Relaxed crystal structures

TlBiOF2 (P4/nmm), relaxed in r2SCAN:
{"group": "P4/nmm", "origin": 2, "cell": {"a": 3.748, "c": 12.351}, "sites": [["O", "2a", 0.75, 0.25, 0], ["Bi", "2c", 0.25, 0.25, 0.1044], ["F", "2c", 0.25, 0.25, 0.3206], ["Tl", "2c", 0.25, 0.25, 0.6237], ["F", "2c", 0.25, 0.25, 0.8246]]}

RbBiOF2 (P4/nmm), relaxed in r2SCAN:
{"group": "P4/nmm", "origin": 2, "cell": {"a": 3.791, "c": 12.073}, "sites": [["O", "2a", 0.75, 0.25, 0], ["Bi", "2c", 0.25, 0.25, 0.105], ["F", "2c", 0.25, 0.25, 0.3645], ["Rb", "2c", 0.25, 0.25, 0.6114], ["F", "2c", 0.25, 0.25, 0.832]]}

PbBiO2F (Pm), relaxed in r2SCAN:
{"group": "Pm", "cell": {"a": 4.089, "b": 3.707, "c": 6.149, "beta": 78.94}, "sites": [["O", "1a", 0, 0, 0], ["O", "1b", 0.4843, 0.5, 0.0309], ["Bi", "1b", -0.0204, 0.5, 0.2141], ["Pb", "1a", 0.5595, 0, 0.8015], ["F", "1a", 0.2188, 0, 0.4082]]}

PbBiO2F (P21/m), relaxed in r2SCAN:
{"group": "P2_1/m", "cell": {"a": 7.927, "b": 3.862, "c": 5.997, "beta": 103.22}, "sites": [["Bi", "2e", 0.8984, 0.25, 0.202], ["Pb", "2e", 0.4151, 0.25, 0.2216], ["O", "2e", 0.8824, 0.75, -0.005], ["O", "2e", 0.3659, 0.75, 0.9998], ["F", "2e", 0.7854, 0.75, 0.4259]]}

TlBiOF2 (P21/m), relaxed in r2SCAN:
{"group": "P2_1/m", "cell": {"a": 8.551, "b": 4.005, "c": 5.871, "beta": 95.37}, "sites": [["Bi", "2e", 0.9073, 0.25, 0.204], ["Tl", "2e", 0.3823, 0.25, 0.2539], ["O", "2e", 0.8985, 0.75, 0.0115], ["F", "2e", 0.3508, 0.75, 0.9898], ["F", "2e", 0.8779, 0.75, 0.5138]]}

TlBiOF2 (Pm), relaxed in r2SCAN:
{"group": "Pm", "cell": {"a": 4.363, "b": 3.463, "c": 6.435, "beta": 81.34}, "sites": [["O", "1a", 0, 0, 0], ["F", "1b", 0.4623, 0.5, 0.0809], ["Bi", "1b", -0.0335, 0.5, 0.2107], ["Tl", "1a", 0.5181, 0, 0.7596], ["F", "1a", 0.1962, 0, 0.409]]}

TlBiOF2 (P4/nmm), relaxed in r2SCAN:
{"group": "P4/nmm", "origin": 2, "cell": {"a": 3.687, "c": 14.212}, "sites": [["O", "2a", 0.75, 0.25, 0], ["Bi", "2c", 0.25, 0.25, 0.092], ["F", "2c", 0.25, 0.25, 0.4402], ["Tl", "2c", 0.25, 0.25, 0.6117], ["F", "2c", 0.25, 0.25, 0.8534]]}

PbBiO2F (P-1), relaxed in r2SCAN:
{"group": "P-1", "cell": {"a": 4.107, "b": 6.088, "c": 7.596, "alpha": 70.17, "beta": 89.78, "gamma": 86.23}, "sites": [["Pb", "2i", 0.2443, 0.2202, 0.0599], ["Bi", "2i", 0.2538, 0.2078, 0.5715], ["O", "2i", 0.2495, 0.9919, 0.868], ["O", "2i", 0.2626, 0.9736, 0.3931], ["F", "2i", 0.4868, 0.5345, 0.2867]]}

PbBiO2F (P-1), relaxed in r2SCAN:
{"group": "P-1", "cell": {"a": 5.602, "b": 5.594, "c": 6.088, "alpha": 78.84, "beta": 73.32, "gamma": 94.15}, "sites": [["Bi", "2i", 0.9473, 0.1928, 0.2044], ["Pb", "2i", 0.427, 0.6853, 0.2262], ["O", "2i", 0.7682, 0.0054, 0.9771], ["O", "2i", 0.2482, 0.4966, 0.9923], ["F", "2i", 0.8045, 0.7839, 0.5195]]}

PbBiO2F (Cm), relaxed in r2SCAN:
{"group": "Cm", "cell": {"a": 11.453, "b": 3.72, "c": 4.145, "beta": 85.54}, "sites": [["O", "2a", 0, 0, 0], ["O", "2a", 0.0222, 0.5, 0.4854], ["Bi", "2a", 0.1105, 0.5, 0.0018], ["F", "2a", 0.2426, 0, 0.1973], ["Pb", "2a", 0.8954, 0, 0.5114]]}

PbBiO2F (Pmn21), relaxed in r2SCAN:
{"group": "Pmn2_1", "cell": {"a": 3.731, "b": 4.148, "c": 11.354}, "sites": [["O", "2a", 0, 0.4384, 0], ["F", "2a", 0, 0.6941, 0.244], ["Pb", "2a", 0, 0.9606, 0.8943], ["O", "2a", 0, 0.0624, 0.5215], ["Bi", "2a", 0, 0.5267, 0.61]]}

PbBiO2F (C2/m), relaxed in r2SCAN:
{"group": "C2/m", "cell": {"a": 11.391, "b": 3.754, "c": 8.259, "beta": 94.05}, "sites": [["Bi", "4i", 0.3558, 0, 0.8776], ["Pb", "4i", 0.3597, 0, 0.3772], ["O", "4i", 0.7468, 0, 0.8825], ["O", "4i", 0.7339, 0, 0.3609], ["F", "4i", 0.9926, 0, 0.7818]]}
